Relaxed point defects in Ca3Pd4Bi8 (Pbam)

Each is one defect in a periodic cell, named by the atoms that it adds and removes. Nearby atoms may have rearranged, and its site needn't be the most stable one. Unless it was free, the lattice is the bulk crystal's, which may come from another functional.

One interstitial Cu atom (Bi48Ca18CuPd24), relaxed in r2SCAN+rVV10 with the lattice free:
91
Lattice="-10.7718 0.0084 0 -10.7718 0.0084 -12.5857 -21.5307 -17.1151 0" pbc="T T T"
Ca -26.771 -8.606 -12.551
Bi -30.914 -7.877 -12.558
Pd -37.23 -15.756 -10.496
Bi -34.433 -15.634 -10.496
Bi -31.179 -14.677 -10.496
Bi -28.203 -13.493 -10.496
Bi -33.488 -12.23 -10.496
Bi -25.803 -11.153 -10.496
Bi -29.06 -10.009 -10.496
Pd -31.912 -9.86 -10.496
Cu -23.863 -9.32 -10.496
Pd -22.036 -7.185 -10.496
Bi -24.818 -6.855 -10.496
Bi -17.32 -6.14 -10.496
Bi -20.357 -4.885 -10.496
Bi -15.014 -3.596 -10.496
Bi -22.718 -2.425 -10.496
Bi -19.459 -1.452 -10.496
Pd -16.678 -1.307 -10.496
Bi -28.339 -16.454 -8.392
Pd -33.071 -14.091 -8.389
Ca -25.423 -13.741 -8.391
Ca -30.793 -11.928 -8.382
Pd -27.709 -11.578 -8.397
Ca -26.771 -8.606 -8.44
Bi -20.142 -7.885 -8.433
Pd -15.427 -5.521 -8.385
Ca -23.051 -5.096 -8.37
Ca -17.709 -3.397 -8.398
Pd -20.792 -2.991 -8.399
Bi -14.788 -0.633 -8.399
Ca -10.815 -0.004 -8.403
Bi -22.899 -9.244 -8.075
Pd -26.452 -15.776 -6.288
Bi -34.422 -15.633 -6.303
Bi -31.145 -14.699 -6.316
Bi -28.115 -13.45 -6.295
Bi -22.693 -12.253 -6.266
Bi -25.739 -11.046 -6.309
Bi -18.192 -10.003 -6.305
Pd -21.975 -7.179 -6.267
Bi -24.805 -7.016 -6.298
Bi -17.312 -6.155 -6.31
Bi -20.326 -4.862 -6.295
Bi -14.993 -3.639 -6.297
Bi -11.934 -2.439 -6.298
Bi -8.682 -1.452 -6.305
Pd -16.665 -1.33 -6.298
Pd -20.956 -9.907 -6.172
Bi -28.341 -16.466 -4.203
Pd -22.263 -14.159 -4.203
Ca -25.394 -13.72 -4.203
Ca -19.932 -12.025 -4.203
Pd -27.66 -11.557 -4.203
Bi -22.923 -9.148 -4.203
Ca -16.034 -8.591 -4.203
Bi -20.081 -7.878 -4.203
Pd -15.446 -5.517 -4.203
Ca -12.293 -5.114 -4.203
Ca -17.703 -3.396 -4.203
Pd -10.011 -2.996 -4.203
Bi -14.782 -0.632 -4.203
Ca -10.816 -0.02 -4.203
Pd -20.956 -9.907 -2.234
Pd -26.452 -15.776 -2.118
Bi -23.65 -15.641 -2.103
Bi -20.373 -14.707 -2.09
Bi -28.115 -13.45 -2.111
Bi -22.693 -12.253 -2.14
Bi -25.739 -11.046 -2.097
Bi -18.192 -10.003 -2.101
Pd -11.203 -7.188 -2.139
Bi -14.033 -7.024 -2.108
Bi -17.312 -6.155 -2.096
Bi -9.554 -4.87 -2.111
Bi -14.993 -3.639 -2.109
Bi -11.934 -2.439 -2.108
Bi -8.682 -1.452 -2.101
Pd -5.893 -1.338 -2.108
Bi -12.127 -9.253 -0.331
Bi -28.339 -16.454 -0.014
Pd -22.3 -14.099 -0.017
Ca -25.423 -13.741 -0.015
Ca -20.021 -11.937 -0.024
Pd -16.937 -11.587 -0.009
Pd -15.427 -5.521 -0.021
Ca -12.279 -5.105 -0.036
Ca -6.937 -3.406 -0.008
Pd -10.021 -3 -0.007
Bi -4.016 -0.642 -0.007
Ca -0.043 -0.012 -0.003
